Relaxed structures: FrAsTeO6

In FrAsTeO6, one O atom in 18 was replaced by F or Cl. All runs used one cell of 27 atoms, in which the atoms and the lattice relaxed.

FrAsTeO6 (P312), relaxed in HSE06:
{"group": "P312", "cell": {"a": 5.018, "c": 7.071}, "sites": [["As", "1d", "1/3", "2/3", 0.5], ["Fr", "1a", 0, 0, 0], ["O", "6l", 0.0128, 0.3913, 0.6497], ["Te", "1f", "2/3", "1/3", 0.5]]}

FrAsTeO6 (P312), relaxed in r2SCAN+rVV10:
{"group": "P312", "cell": {"a": 5.016, "c": 6.98}, "sites": [["As", "1d", "1/3", "2/3", 0.5], ["Fr", "1a", 0, 0, 0], ["O", "6l", 0.0132, 0.3895, 0.6529], ["Te", "1f", "2/3", "1/3", 0.5]]}

FrAsTeO6 (P312), relaxed in HISS:
{"group": "P312", "cell": {"a": 4.982, "c": 7.026}, "sites": [["As", "1d", "1/3", "2/3", 0.5], ["Fr", "1a", 0, 0, 0], ["O", "6l", 0.0126, 0.3911, 0.6482], ["Te", "1f", "2/3", "1/3", 0.5]]}
